Relaxed surfaces of Te19Sc5K5Pd7 (P3m1)

Miller indices refer to the conventional cell with roughly a = 4.2 Å, c = 66.7 Å. A slab's termination, or an adsorbate's site, needn't be the most stable one. Unless it was free, the lattice is the bulk crystal's, which may come from another functional.

A (0001) slab (5 K, 7 Pd, 5 Sc and 19 Te atoms), relaxed in r2SCAN+rVV10 with the first 30 atoms held:
36
Lattice="4.1888 0 0 -2.0944 3.6276 0 0 0 78.349" pbc="T T F"
K 0 0 13.499
Te 0 2.418 15.961
Sc 2.094 1.209 17.606
Te 0 0 19.264
K 0 2.418 21.687
Te 2.094 1.209 24.146
Sc 0 0 25.793
Te 0 2.418 27.45
K 2.094 1.209 29.872
Te 0 0 32.41
Pd 2.094 1.209 33.678
Te 0 2.418 35.134
Pd 2.094 1.209 36.55
Te 0 0 37.951
Pd 2.094 1.209 39.377
Te 0 2.418 40.822
Pd 2.094 1.209 42.232
Te 0 0 43.527
Te 0 2.418 45.838
Pd 2.094 1.209 47.133
Te 0 0 48.566
Pd 2.094 1.209 49.993
Te 0 2.418 51.414
Pd 2.094 1.209 52.864
Te 0 0 54.13
K 0 2.418 56.671
Te 2.094 1.209 59.083
Sc 0 0 60.745
Te 0 2.418 62.387
K 2.094 1.209 64.859
Te 0 0 7.733
Sc 0 2.418 9.363
Te 2.094 1.209 11.08
Te 0 0 67.275
Sc 0 2.418 68.993
Te 2.094 1.209 70.622

A (11-21) slab (25 K, 35 Pd, 25 Sc and 95 Te atoms), relaxed in r2SCAN+rVV10 with the first 65 atoms held:
180
Lattice="7.2552 0 0 3.6276 65.8249 0 0 0 25.9311" pbc="T T F"
Te 6.046 37.904 11.084
Pd 8.464 39.198 11.125
Te 3.628 40.63 11.171
Pd 8.464 42.056 11.216
Te 6.046 43.477 11.262
Pd 8.464 44.926 11.308
Te 3.628 46.191 11.348
K 6.046 48.731 11.429
Te 8.464 51.142 11.506
Sc 3.628 52.803 11.559
Te 6.046 54.444 11.611
K 8.464 56.915 11.689
Te 3.628 59.334 11.766
Sc 6.046 61.007 11.82
Te 8.464 62.622 11.871
Sc 2.418 1.414 12.018
Te 3.628 65.623 11.967
Te 4.837 3.085 12.071
K 7.255 5.515 12.149
Te 2.418 7.974 12.227
Sc 4.837 9.619 12.279
Te 7.255 11.276 12.332
K 2.418 13.698 12.409
Te 4.837 16.156 12.487
Sc 7.255 17.801 12.54
Te 2.418 19.458 12.593
K 4.837 21.879 12.67
Te 7.255 24.416 12.75
Pd 4.837 25.683 12.791
Te 2.418 27.138 12.837
Pd 4.837 28.554 12.882
Te 7.255 29.953 12.927
Pd 4.837 31.379 12.972
Te 2.418 32.824 13.018
Pd 4.837 34.233 13.063
Te 7.255 35.527 13.104
Te 2.418 37.837 13.178
Pd 4.837 39.131 13.219
Te 7.255 40.564 13.264
Pd 4.837 41.989 13.31
Te 2.418 43.41 13.355
Pd 4.837 44.859 13.401
Te 7.255 46.125 13.441
K 9.674 48.665 13.522
Te 4.837 51.075 13.599
Sc 7.255 52.736 13.652
Te 9.674 54.377 13.704
K 4.837 56.848 13.783
Te 7.255 59.268 13.86
Sc 9.674 60.941 13.913
Te 4.837 62.555 13.964
Sc 6.046 1.347 14.111
Te 7.255 65.556 14.06
Te 1.209 3.018 14.165
K 3.628 5.448 14.242
Te 6.046 7.908 14.32
Sc 1.209 9.553 14.373
Te 3.628 11.21 14.425
K 6.046 13.631 14.502
Te 1.209 16.089 14.581
Sc 3.628 17.735 14.633
Te 6.046 19.392 14.686
K 1.209 21.812 14.763
Te 3.628 24.349 14.844
Pd 8.464 25.616 14.884
K 7.207 5.484 7.477
Te 4.769 2.665 7.572
K 2.387 13.763 7.737
Te 2.575 8.184 7.817
Te 7.05 11.223 7.883
K 4.629 21.953 8.039
Te 4.971 16.383 8.063
Te 2.186 19.386 8.128
Te 3.759 65.175 8.059
Sc 2.465 1.213 8.293
Sc 4.812 9.689 8.47
Sc 7.206 17.869 8.732
Te 6.961 24.549 8.658
Te 2.458 27.174 8.729
Te 7.002 29.977 8.793
Te 2.498 32.869 8.89
K 9.761 48.835 8.929
Pd 4.682 25.817 8.983
Te 4.549 62.588 9.038
Pd 4.717 28.62 9.065
Pd 4.81 31.462 9.147
Te 7.14 40.769 9.089
Te 6.976 35.608 9.17
Te 2.628 38.003 9.192
Te 2.538 43.674 9.215
K 4.761 57.015 9.189
Pd 4.711 34.261 9.281
Pd 4.896 39.355 9.254
Te 7.173 46.182 9.253
Te 4.996 51.303 9.255
Pd 4.798 42.158 9.357
Pd 4.818 44.972 9.407
Te 9.54 54.394 9.369
Te 7.173 59.583 9.477
K 3.663 5.41 9.722
Sc 7.257 52.856 9.731
Te 1.116 3.123 9.844
Sc 5.979 1.349 9.924
Sc 1.191 9.648 9.992
Sc 9.508 61.034 9.975
K 6.03 13.731 10.094
Te 7.292 65.477 10.128
Te 6.1 7.907 10.158
Te 3.523 11.404 10.244
Sc 3.597 17.83 10.247
K 8.388 21.844 10.335
Te 1.26 16.096 10.421
Te 5.917 19.572 10.512
Te 3.504 24.291 10.738
Pd 8.448 25.701 10.68
Te 6.093 27.145 10.811
Pd 8.422 28.565 10.821
Pd 8.403 31.4 10.825
Te 3.499 30.021 10.938
Te 6.122 32.857 10.995
Pd 8.49 34.291 10.978
Te 3.499 35.756 11.082
Te 6.118 27.079 14.881
Pd 8.439 28.47 14.945
Te 3.509 29.921 14.915
Te 6.122 32.748 15.032
Pd 8.413 31.292 15.111
Pd 8.496 34.169 15.145
Te 3.497 35.639 15.153
Te 6.186 37.625 15.221
Te 3.539 40.53 15.242
Pd 8.433 39.097 15.306
Pd 8.448 41.975 15.357
Te 6.154 43.405 15.357
Pd 8.523 44.839 15.496
Te 3.578 46.251 15.492
Te 8.576 50.954 15.691
Te 5.995 54.448 15.769
Te 8.427 62.703 15.802
K 6.052 48.669 15.856
Sc 3.645 52.716 15.946
Sc 2.583 1.32 15.957
Sc 6.113 61.008 16.006
Te 3.721 59.231 16.092
Sc 4.842 9.499 16.2
K 8.426 56.955 16.212
Te 4.922 2.765 16.456
Sc 7.237 17.668 16.458
Te 2.563 7.953 16.565
K 7.326 5.36 16.739
Te 7.111 11.037 16.671
Pd 4.78 25.658 16.737
Pd 4.724 28.438 16.718
Te 4.954 16.131 16.82
Te 7.03 24.31 16.84
Pd 4.815 31.252 16.798
Te 2.24 19.217 16.935
Pd 4.736 34.044 16.856
Te 3.913 65.592 16.895
K 2.43 13.51 17.001
Te 2.493 26.939 16.973
Pd 4.94 39.137 16.982
Te 7.017 29.745 17.061
Te 2.515 32.645 17.14
Te 7.009 35.368 17.059
Te 2.682 37.781 17.112
Pd 4.811 41.945 17.091
Pd 4.852 44.784 17.237
K 4.716 21.639 17.265
Te 7.136 40.548 17.381
Te 2.606 43.455 17.438
Sc 7.286 52.672 17.462
Te 7.219 45.919 17.642
Sc 9.626 61.145 17.639
Te 4.705 63.005 17.874
Te 5.044 51.148 18.061
Te 9.52 54.181 18.112
K 9.785 48.554 18.175
Te 7.321 59.693 18.361
K 4.888 56.895 18.467

A (11-21) slab (25 K, 35 Pd, 25 Sc and 95 Te atoms), relaxed in r2SCAN+rVV10 with the first 67 atoms held:
180
Lattice="7.2552 0 0 3.6276 65.8249 0 0 0 25.9483" pbc="T T F"
Pd 8.464 44.926 11.047
Te 3.628 46.191 11.088
K 6.046 48.731 11.169
Te 8.464 51.142 11.245
Sc 3.628 52.803 11.298
Te 6.046 54.444 11.35
K 8.464 56.915 11.429
Te 3.628 59.334 11.506
Sc 6.046 61.007 11.559
Te 8.464 62.622 11.611
Te 3.628 65.623 11.706
Sc 2.418 1.414 11.758
Te 4.837 3.085 11.811
K 7.255 5.515 11.888
Te 2.418 7.974 11.967
Sc 4.837 9.619 12.019
Te 7.255 11.276 12.072
K 2.418 13.698 12.149
Te 4.837 16.156 12.227
Sc 7.255 17.801 12.279
Te 2.418 19.458 12.332
K 4.837 21.879 12.409
Te 7.255 24.416 12.49
Pd 4.837 25.683 12.53
Te 2.418 27.138 12.577
Pd 4.837 28.554 12.622
Te 7.255 29.953 12.666
Pd 4.837 31.379 12.712
Te 2.418 32.824 12.758
Pd 4.837 34.233 12.803
Te 7.255 35.527 12.844
Te 2.418 37.837 12.917
Pd 4.837 39.131 12.958
Te 7.255 40.564 13.004
Pd 4.837 41.989 13.049
Te 2.418 43.41 13.095
Pd 4.837 44.859 13.141
Te 7.255 46.125 13.181
K 9.674 48.665 13.262
Te 4.837 51.075 13.339
Sc 7.255 52.736 13.392
Te 9.674 54.377 13.444
K 4.837 56.848 13.522
Te 7.255 59.268 13.599
Sc 9.674 60.941 13.653
Te 4.837 62.555 13.704
Te 7.255 65.556 13.8
Sc 6.046 1.347 13.851
Te 1.209 3.018 13.904
K 3.628 5.448 13.982
Te 6.046 7.908 14.06
Sc 1.209 9.553 14.112
Te 3.628 11.21 14.165
K 6.046 13.631 14.242
Te 1.209 16.089 14.32
Sc 3.628 17.735 14.373
Te 6.046 19.392 14.426
K 1.209 21.812 14.503
Te 3.628 24.349 14.583
Pd 8.464 25.616 14.624
Te 6.046 27.071 14.67
Pd 8.464 28.487 14.715
Te 3.628 29.887 14.76
Pd 8.464 31.313 14.805
Te 6.046 32.757 14.851
Pd 8.464 34.166 14.896
Te 3.628 35.461 14.937
Te 2.605 8.457 7.482
K 2.481 13.747 7.455
Te 7.085 11.377 7.657
Te 4.979 16.414 7.799
K 4.642 21.966 7.776
Te 2.197 19.406 7.871
Sc 4.886 9.786 8.228
Te 6.973 24.558 8.395
Sc 7.22 17.885 8.474
Te 2.464 27.176 8.472
Te 7.011 29.971 8.54
Te 2.508 32.837 8.631
Pd 4.69 25.821 8.721
K 9.804 48.748 8.664
Pd 4.721 28.622 8.813
Pd 4.818 31.452 8.906
Te 6.973 35.596 8.891
Te 7.127 40.753 8.89
K 4.733 57.051 8.925
Pd 4.702 34.251 9.02
Te 2.656 38.005 8.969
Te 2.585 43.672 8.981
Te 7.187 46.2 8.998
Te 4.984 51.311 9.011
Te 3.336 0.465 9.121
Te 1.455 2.611 9.133
Te 9.537 54.399 9.123
Pd 4.917 39.332 9.181
Pd 4.796 42.127 9.223
Pd 4.864 44.946 9.193
Te 7.277 59.484 9.236
K 3.486 5.722 9.316
Te 4.765 62.305 9.255
Sc 7.256 52.854 9.47
Sc 1.219 9.729 9.675
Sc 9.592 61.011 9.745
Te 6.123 7.968 9.919
K 6.039 13.793 9.863
Sc 6.062 1.448 9.977
Te 3.565 11.446 10.045
Sc 3.605 17.846 9.981
K 8.393 21.858 10.077
Te 1.275 16.111 10.161
Te 5.928 19.579 10.26
Pd 8.458 25.699 10.422
Te 3.518 24.288 10.474
Te 6.095 27.146 10.558
Pd 8.424 28.563 10.563
Pd 8.407 31.399 10.588
Te 3.503 30.012 10.698
Pd 8.487 34.281 10.705
Te 6.115 32.861 10.752
Te 3.47 35.761 10.79
Te 6.168 37.741 10.878
Pd 8.431 39.205 10.88
Te 3.538 40.631 11.015
Pd 8.449 42.068 10.991
Te 6.145 43.464 11.058
Te 6.158 37.626 14.923
Pd 8.434 39.08 15.04
Te 3.533 40.526 15.007
Pd 8.454 41.967 15.106
Te 6.15 43.391 15.103
Pd 8.509 44.835 15.242
Te 3.564 46.246 15.22
Te 8.538 50.925 15.43
Te 5.935 54.407 15.515
K 6.038 48.616 15.594
Sc 6.05 60.901 15.565
Sc 3.604 52.663 15.664
Te 8.449 62.566 15.743
K 8.379 56.745 15.764
Te 3.616 59.027 15.82
Te 3.743 65.467 15.785
Te 4.838 3.138 15.927
Sc 4.888 9.518 15.942
Sc 2.489 1.297 16.082
K 7.446 5.426 16.234
Sc 7.239 17.671 16.197
Te 7.182 10.998 16.426
Te 2.715 7.872 16.497
Pd 4.75 25.627 16.519
Te 4.965 16.121 16.567
Te 7.033 24.317 16.587
Pd 4.777 28.405 16.597
K 2.426 13.574 16.715
Te 2.247 19.208 16.679
Te 2.483 26.943 16.739
Pd 4.845 31.228 16.667
Pd 4.936 39.122 16.722
Te 7.078 29.753 16.832
Pd 4.762 34.012 16.775
Te 7.05 35.344 16.85
Te 2.69 37.755 16.832
Pd 4.819 41.936 16.847
Te 2.516 32.605 16.926
K 4.71 21.658 16.991
Pd 4.838 44.78 16.973
Te 7.149 40.514 17.118
Te 2.603 43.439 17.174
Sc 7.227 52.614 17.199
Te 7.208 45.91 17.402
Sc 9.638 60.874 17.452
Sc 6.133 1.298 17.592
Te 4.976 51.12 17.797
K 9.798 48.388 17.918
Te 9.437 54.146 17.87
K 4.744 56.53 18.17
Te 5.129 61.869 18.222
Te 7.454 65.767 18.233
Te 1.079 2.83 18.339
Te 6.98 59.707 18.263
K 3.624 4.986 18.576

A (01-12) slab (15 K, 21 Pd, 15 Sc and 57 Te atoms), relaxed in r2SCAN+rVV10 with the first 42 atoms held:
108
Lattice="4.1888 0 0 0 66.1904 0 0 0 26.1479" pbc="T T F"
K 0 14.285 11.081
Te 0 36.259 11.091
K 0 57.727 11.156
Te 2.094 0.329 11.403
K 2.094 22.553 11.386
Te 2.094 44.231 11.428
Te 0 8.593 11.709
Te 0 30.716 11.702
Te 0 51.986 11.79
Te 2.094 16.862 12.013
Te 2.094 38.688 12.039
Te 2.094 60.266 12.093
Te 0 25.209 12.309
Sc 0 2.069 12.428
Pd 0 45.804 12.471
Te 2.094 33.703 12.589
Sc 2.094 10.361 12.73
Pd 0 42.95 12.786
Sc 2.094 53.77 12.809
Sc 0 18.631 13.035
Pd 0 40.108 13.099
Sc 0 62.062 13.111
Te 2.094 28.048 13.213
Te 2.094 3.863 13.447
Te 2.094 47.195 13.534
Pd 0 35.237 13.637
Te 0 12.142 13.75
Te 0 55.535 13.831
Pd 0 32.399 13.95
Te 2.094 20.411 14.055
Te 2.094 41.665 14.144
Te 2.094 63.8 14.136
Pd 0 29.589 14.259
K 0 6.412 14.382
K 0 49.854 14.458
Pd 0 26.734 14.574
K 2.094 14.682 14.687
Te 2.094 36.656 14.697
K 2.094 58.125 14.762
Te 0 0.727 15.009
K 0 22.951 14.991
Te 0 44.628 15.034
Te 0 0.202 7.66
Te 2.094 8.738 7.788
K 0 22.353 7.803
Te 2.094 52.193 7.832
Te 0 44.007 7.909
Te 0 16.745 8.186
Te 2.094 30.254 8.318
Te 0 60.385 8.414
Te 2.094 24.887 8.733
Te 0 38.357 8.731
Sc 2.094 1.641 8.94
Te 0 33.515 9.044
Pd 2.094 45.436 8.978
Sc 0 9.971 9.195
Pd 2.094 42.636 9.215
Sc 0 53.391 9.273
Sc 2.094 18.066 9.465
Te 0 27.658 9.603
Pd 2.094 39.796 9.588
Sc 2.094 61.737 9.68
Te 0 3.495 9.834
Te 0 46.831 9.915
K 2.094 49.672 10.048
K 2.094 6.191 10.083
Pd 2.094 34.864 10.16
Te 2.094 11.792 10.252
Pd 2.094 32.028 10.307
Te 2.094 55.203 10.335
Te 0 20.051 10.361
Te 0 41.313 10.424
Te 0 63.546 10.596
Pd 2.094 29.152 10.7
Pd 2.094 26.328 10.983
Te 2.094 31.183 15.164
Te 2.094 9.037 15.636
Te 0 60.507 15.594
Te 0 17.211 15.724
Te 2.094 25.451 15.764
Te 2.094 52.475 15.766
Sc 2.094 2.533 15.885
Te 0 39.055 15.996
Pd 2.094 46.18 16.001
Sc 0 10.995 16.279
Pd 2.094 43.345 16.275
Te 0 34.11 16.396
Sc 0 54.489 16.412
Sc 2.094 19.204 16.598
Sc 2.094 62.34 16.582
Pd 2.094 40.567 16.71
Te 0 28.532 16.856
Te 0 4.061 17.225
Pd 2.094 32.764 17.234
Pd 2.094 35.626 17.204
Te 0 47.267 17.307
Pd 2.094 30.03 17.492
Te 2.094 12.472 17.632
Pd 2.094 27.248 17.58
Te 0 42.09 17.656
Te 2.094 56.018 17.688
Te 0 20.53 17.886
K 2.094 49.792 18.047
K 2.094 6.46 18.083
Te 0 37.077 18.126
K 0 15.036 18.356
Te 0 62.565 18.505
K 0 58.814 18.55

A (01-12) slab (15 K, 21 Pd, 15 Sc and 57 Te atoms), relaxed in r2SCAN+rVV10 with the first 40 atoms held:
108
Lattice="4.1888 0 0 0 66.1904 0 0 0 26.3016" pbc="T T F"
Pd 0 28.793 11.187
K 0 5.617 11.31
K 0 49.059 11.386
Pd 0 25.939 11.502
K 2.094 13.887 11.615
Te 2.094 35.861 11.625
K 2.094 57.33 11.69
K 0 22.156 11.919
Te 0 66.122 11.937
Te 0 43.833 11.962
Te 2.094 8.195 12.242
Te 2.094 30.318 12.236
Te 2.094 51.589 12.323
Te 0 16.464 12.547
Te 0 38.291 12.573
Te 0 59.868 12.627
Te 2.094 24.811 12.843
Sc 2.094 1.671 12.962
Pd 2.094 45.406 13.005
Te 0 33.305 13.123
Sc 0 9.964 13.264
Pd 2.094 42.553 13.32
Sc 0 53.373 13.343
Sc 2.094 18.233 13.568
Pd 2.094 39.71 13.633
Sc 2.094 61.665 13.645
Te 0 27.65 13.747
Te 0 3.465 13.98
Te 0 46.798 14.068
Pd 2.094 34.839 14.17
Te 2.094 11.744 14.284
Te 2.094 55.138 14.365
Pd 2.094 32.001 14.483
Te 0 20.013 14.589
Te 0 41.267 14.678
Te 0 63.403 14.67
Pd 2.094 29.191 14.793
K 2.094 6.014 14.916
K 2.094 49.456 14.991
Pd 2.094 26.336 15.108
K 2.094 48.582 7.668
K 0 57.223 7.946
K 0 13.545 7.953
K 2.094 21.766 8.073
Te 2.094 66.12 8.123
Te 0 35.574 8.264
Te 0 8.149 8.367
Pd 2.094 25.356 8.442
Te 2.094 43.574 8.362
Te 0 51.168 8.451
Te 2.094 16.145 8.644
Te 0 30.04 8.829
Te 2.094 59.604 8.834
Te 2.094 37.838 9.232
Te 0 24.185 9.253
Pd 0 45.037 9.393
Sc 0 1.264 9.483
Te 2.094 32.976 9.485
Sc 2.094 9.416 9.699
Pd 0 42.233 9.774
Sc 2.094 52.689 9.774
Sc 0 17.592 10.028
Te 2.094 27.313 10.144
Pd 0 39.351 10.135
Sc 0 61.154 10.151
Te 2.094 46.432 10.348
Te 0 54.649 10.409
Te 2.094 3.113 10.462
Te 0 11.399 10.6
Pd 0 34.458 10.618
Te 2.094 19.567 10.672
Pd 0 31.668 10.889
Te 2.094 40.914 10.98
Te 2.094 62.937 11.032
Te 0 36.31 15.005
Te 2.094 44.209 15.642
Te 0 30.69 15.667
Te 0 8.445 15.797
Te 0 51.95 15.841
Te 2.094 16.695 15.983
K 0 57.785 16.017
Te 2.094 0.506 16.15
K 0 13.966 16.184
Te 0 25.052 16.217
Te 2.094 38.689 16.237
K 2.094 22.268 16.35
Pd 0 45.732 16.496
Sc 0 2.566 16.691
Te 2.094 60.57 16.707
Sc 2.094 10.31 16.755
Te 2.094 33.373 16.922
Pd 0 42.917 16.871
Sc 2.094 53.813 16.882
Sc 0 18.536 17.064
Pd 0 34.849 17.112
Pd 0 40.129 17.101
Sc 0 62.492 17.138
Te 2.094 27.832 17.311
Te 2.094 46.763 17.733
Pd 0 29.27 17.77
Te 2.094 4.131 17.891
Pd 0 32.097 17.86
Te 2.094 64.552 17.982
Te 2.094 41.581 18.157
Te 0 55.104 18.22
Te 0 11.224 18.412
Te 2.094 19.682 18.53
K 0 6.751 18.749
